Relaxed crystal structures

InNb3O9 (Pmc21), relaxed in r2SCAN:
{"group": "Pmc2_1", "cell": {"a": 8.634, "b": 5.16, "c": 7.481}, "sites": [["In", "2a", 0, 0.0409, 0], ["Nb", "2b", 0.5, 0.0117, 0.2009], ["Nb", "4c", 0.1967, 0.4952, 0.7484], ["O", "2a", 0, 0.2416, 0.2894], ["O", "2a", 0, 0.2685, 0.6828], ["O", "2b", 0.5, 0.1303, 0.9772], ["O", "4c", 0.1663, 0.35, 0.9879], ["O", "4c", 0.3307, 0.2453, 0.6652], ["O", "4c", 0.3341, 0.2425, 0.2975]]}

GaTa3O9 (Pmc21), relaxed in r2SCAN:
{"group": "Pmc2_1", "cell": {"a": 8.741, "b": 4.898, "c": 7.339}, "sites": [["Ga", "2a", 0, 0.0342, 0], ["Ta", "2b", 0.5, 0.0095, 0.2262], ["Ta", "4c", 0.1899, 0.4974, 0.751], ["O", "2a", 0, 0.2453, 0.3182], ["O", "2a", 0, 0.2463, 0.6783], ["O", "2b", 0.5, 0.1409, 0.9895], ["O", "4c", 0.1553, 0.3148, 0.9988], ["O", "4c", 0.3285, 0.2423, 0.6728], ["O", "4c", 0.3342, 0.2515, 0.3167]]}

GaTa3O9 (Pmc21), relaxed in r2SCANh:
{"group": "Pmc2_1", "cell": {"a": 8.72, "b": 4.886, "c": 7.324}, "sites": [["Ga", "2a", 0, 0.034, 0], ["Ta", "2b", 0.5, 0.0096, 0.2252], ["Ta", "4c", 0.19, 0.4973, 0.7512], ["O", "2a", 0, 0.2455, 0.3184], ["O", "2a", 0, 0.2463, 0.6782], ["O", "2b", 0.5, 0.1411, 0.9891], ["O", "4c", 0.155, 0.3146, 0.9988], ["O", "4c", 0.3282, 0.242, 0.6726], ["O", "4c", 0.3343, 0.2517, 0.3164]]}

AlNb3O9 (Pmc21), relaxed in r2SCAN:
{"group": "Pmc2_1", "cell": {"a": 8.642, "b": 4.772, "c": 7.462}, "sites": [["Al", "2a", 0, 0.0236, 0], ["Nb", "2b", 0.5, 0.0135, 0.1847], ["Nb", "4c", 0.1895, 0.4842, 0.7653], ["O", "2a", 0, 0.2406, 0.3182], ["O", "2a", 0, 0.2517, 0.6649], ["O", "2b", 0.5, 0.1632, 0.9676], ["O", "4c", 0.1542, 0.2872, 0.9912], ["O", "4c", 0.3219, 0.2357, 0.6522], ["O", "4c", 0.3396, 0.2587, 0.3037]]}

AlTa3O9 (Pmc21), relaxed in r2SCAN:
{"group": "Pmc2_1", "cell": {"a": 8.752, "b": 4.818, "c": 7.295}, "sites": [["Al", "2a", 0, 0.0336, 0], ["Ta", "2b", 0.5, 0.01, 0.2256], ["Ta", "4c", 0.1877, 0.4965, 0.7515], ["O", "2a", 0, 0.2402, 0.3234], ["O", "2a", 0, 0.2405, 0.6737], ["O", "2b", 0.5, 0.1478, 0.9882], ["O", "4c", 0.1514, 0.3026, 0.9989], ["O", "4c", 0.3268, 0.2405, 0.6704], ["O", "4c", 0.3344, 0.2541, 0.3181]]}

YNb3O9 (Pmc21), relaxed in r2SCAN:
{"group": "Pmc2_1", "cell": {"a": 8.538, "b": 5.323, "c": 7.524}, "sites": [["Y", "2a", 0, 0.0551, 0], ["Nb", "2b", 0.5, 0.0111, 0.2152], ["Nb", "4c", 0.1973, 0.4972, 0.7528], ["O", "2a", 0, 0.2584, 0.2893], ["O", "2a", 0, 0.2551, 0.7086], ["O", "2b", 0.5, 0.1184, 0.9901], ["O", "4c", 0.1713, 0.3728, 0.9985], ["O", "4c", 0.3288, 0.2374, 0.6823], ["O", "4c", 0.3335, 0.2443, 0.3059]]}
